Relaxed structures from a DFT study of gaseous BCl3(NHMe2); name: trichloro(dimethylamine)boron

They can include metastable forms and fragments. An ion may have rearranged or come apart. Learned potentials proposed many of the starting structures.

The cation of BCl3(NHMe2) (1 B, 2 C, 3 Cl, 7 H and 1 N atoms, charge +1, doublet), relaxed in ωB97X-D3(BJ):
14
pbc="F F F"
B 2.914 0.981 0.08
Cl 4.548 1.466 0.204
Cl 2.213 -0.192 1.173
Cl 1.875 1.658 -1.172
C -1.545 0.467 0.835
N -0.754 -0.099 -0.218
C -0.977 -1.394 -0.787
H -1.897 -0.327 1.511
H -0.967 1.234 1.367
H -2.436 0.945 0.376
H 0.037 0.451 -0.576
H -0.873 -1.336 -1.883
H -1.959 -1.785 -0.491
H -0.18 -2.07 -0.418

The anion of BCl3(NHMe2) (1 B, 2 C, 3 Cl, 7 H and 1 N atoms, charge -1, doublet), relaxed in ωB97X-D3(BJ):
14
pbc="F F F"
B 1.841 -0.79 1.415
Cl 1.681 0.542 2.68
Cl 2.622 -2.318 2.077
Cl 2.642 -0.193 -0.138
C -0.936 1.326 0
N -1.098 -0.119 -0.036
C -0.94 -0.652 -1.379
H -1.769 1.81 -0.544
H -0.957 1.674 1.043
H 0.018 1.671 -0.45
H -0.374 -0.533 0.56
H -0.964 -1.753 -1.346
H 0.01 -0.348 -1.865
H -1.776 -0.314 -2.018

The neutral form of BCl2(NHMe2) (1 B, 2 C, 2 Cl, 7 H and 1 N atoms, doublet), relaxed in ωB97X-D3(BJ):
13
pbc="F F F"
B 1.24 -0.742 0.76
Cl 0.913 -2.382 0.065
Cl 1.207 -0.593 2.569
C -1.221 0.032 0.453
N 0.208 0.329 0.155
C 0.426 0.549 -1.295
H -1.859 0.854 0.099
H -1.33 -0.1 1.537
H -1.488 -0.902 -0.055
H 0.454 1.186 0.648
H 1.476 0.822 -1.456
H 0.219 -0.393 -1.819
H -0.244 1.341 -1.661

The cation of BCl2(NHMe2) (1 B, 2 C, 2 Cl, 7 H and 1 N atoms, charge +1, singlet), relaxed in ωB97X-D3(BJ):
13
pbc="F F F"
B 0.978 -0.834 0.85
Cl 0.811 -2.408 0.212
Cl 2.028 -0.372 2.116
C -1.36 0.012 0.386
N 0.111 0.289 0.233
C 0.491 0.538 -1.202
H -1.919 0.881 0.013
H -1.585 -0.155 1.447
H -1.61 -0.881 -0.199
H 0.32 1.142 0.757
H 1.568 0.746 -1.257
H 0.248 -0.357 -1.787
H -0.079 1.401 -1.57

The anion of BCl2(NHMe2) (1 B, 2 C, 2 Cl, 7 H and 1 N atoms, charge -1, singlet), relaxed in ωB97X-D3(BJ):
13
pbc="F F F"
B -2.218 -1.326 -0.18
Cl -2.621 0.287 -1.078
Cl -3.808 -2.313 -0.266
C 0.588 0.883 1.193
N 0.887 -0.328 0.451
C 1.309 -0.038 -0.908
H 0.164 0.618 2.175
H -0.141 1.546 0.68
H 1.513 1.465 1.369
H 0.025 -0.888 0.402
H 1.413 -0.98 -1.47
H 0.594 0.607 -1.463
H 2.293 0.467 -0.906
